Relaxed structures from a DFT study of the aqueous cleavage of the Ge-O bond of Ge(GeH3)3-OH (a cluster model of germanium) by H3PO4; 3 further explicit waters

They can include metastable forms and fragments. Learned potentials proposed many of the starting structures.

The reactants' complex (4 Ge, 19 H, 8 O and 1 P atoms, singlet), relaxed in B3LYP-D4 in a continuum of water:
32
pbc="F F F"
Ge -2.48 0.237 -1.59
Ge -0.995 -1.576 -0.894
Ge -1.329 -3.657 -2.132
Ge -0.889 -1.928 1.525
O 0.737 -1.017 -1.383
O 1.405 1.427 -0.847
P 2.016 1.634 0.589
O 3.298 0.745 0.735
O 1.003 1.015 1.62
O 2.328 3.071 0.801
O 0.095 4.63 1.188
O -1.23 2.311 1.729
O 2.876 -1.729 0.135
H -3.896 -0.019 -1.037
H -1.969 1.588 -1.049
H -2.548 0.322 -3.128
H -0.306 -4.717 -1.677
H -1.154 -3.409 -3.644
H -2.752 -4.188 -1.871
H 0.548 -2.255 1.968
H -1.406 -0.704 2.3
H -1.795 -3.134 1.853
H 0.907 -1.182 -2.325
H 1.118 0.478 -1.071
H 2.071 -1.596 -0.429
H 0.093 1.478 1.661
H 0.954 4.157 1.063
H 0.225 5.194 1.965
H -0.875 3.218 1.538
H -1.781 2.084 0.963
H 2.56 -2.224 0.907
H 3.168 -0.252 0.538

The products' complex (4 Ge, 19 H, 8 O and 1 P atoms, singlet), relaxed in B3LYP-D4 in a continuum of water:
32
pbc="F F F"
Ge 1.252 0.574 -3.118
Ge 1.65 0.327 -0.722
Ge 2.387 2.327 0.467
Ge 2.863 -1.719 -0.14
O -1.228 -2.671 -1.959
O -0.058 -0.711 2.283
P -0.797 -0.807 0.904
O -0.459 -2.279 0.476
O -2.266 -0.518 0.98
O -0.134 0.168 -0.109
O -2.766 1.91 2.18
O -3.428 -1.128 -1.46
O -0.33 1.612 3.359
H 0.639 -0.729 -3.671
H 0.276 1.738 -3.373
H 2.582 0.852 -3.842
H 2.451 2.041 1.98
H 3.783 2.749 -0.031
H 1.386 3.471 0.214
H 2.751 -2.027 1.363
H 4.343 -1.471 -0.496
H 2.344 -2.914 -0.959
H -0.623 -2.203 -2.557
H -0.126 0.207 2.735
H -0.723 -2.488 -0.49
H -2.046 -2.109 -1.924
H -3.511 1.833 2.796
H -2.703 1.029 1.736
H -3.492 -0.317 -1.987
H -3.1 -0.834 -0.576
H 0.301 2.232 2.959
H -1.218 1.854 2.985

An intermediate (4 Ge, 19 H, 8 O and 1 P atoms, singlet), relaxed in B3LYP-D4 in a continuum of water:
32
pbc="F F F"
Ge -0.23 0.5 -1.963
Ge -0.391 -0.508 0.264
Ge -1.994 -2.347 0.374
Ge 1.019 -0.251 2.245
O 1.266 -2.038 -0.381
O -1.834 2.68 2.585
P -1.624 2.378 1.028
O -1.797 0.869 0.933
O -2.846 3.093 0.285
O -0.374 2.97 0.481
O 3.177 -0.162 -0.929
O 0.261 -3.526 -2.455
O 2.281 2.219 0.211
H -0.041 -0.625 -3.001
H -1.572 1.206 -2.246
H 0.91 1.516 -2.131
H -2.803 -2.437 -0.937
H -2.977 -2.116 1.54
H -1.267 -3.689 0.593
H 0.85 1.146 2.867
H 2.504 -0.508 1.941
H 0.542 -1.303 3.272
H 0.973 -2.558 -1.168
H -1.746 3.618 2.828
H 2.013 -1.455 -0.67
H -3.726 2.776 0.551
H 2.815 0.666 -0.531
H 3.269 0.038 -1.873
H -0.49 -4.008 -2.075
H -0.147 -2.884 -3.059
H 1.322 2.423 0.323
H 2.659 2.318 1.098

A reactant or product on its own (4 Ge, 11 H, 4 O and 1 P atoms, singlet), relaxed in B3LYP-D4 in a continuum of water:
20
pbc="F F F"
O 0.879 2.977 0.517
P -0.112 2.386 -0.583
O -0.152 3.325 -1.722
O -1.507 2.165 0.154
O 0.328 0.954 -0.94
Ge 0.157 -0.77 -0.147
Ge 1.319 -2.102 -1.832
Ge -2.254 -1.166 -0.03
Ge 1.308 -0.592 2.004
H 0.942 2.466 1.343
H -1.95 2.98 0.448
H 2.772 -1.61 -1.971
H 0.601 -1.972 -3.189
H 1.316 -3.577 -1.389
H -2.487 -2.69 -0.012
H -2.928 -0.563 -1.277
H -2.862 -0.547 1.241
H 0.811 0.664 2.749
H 0.988 -1.842 2.844
H 2.83 -0.486 1.792
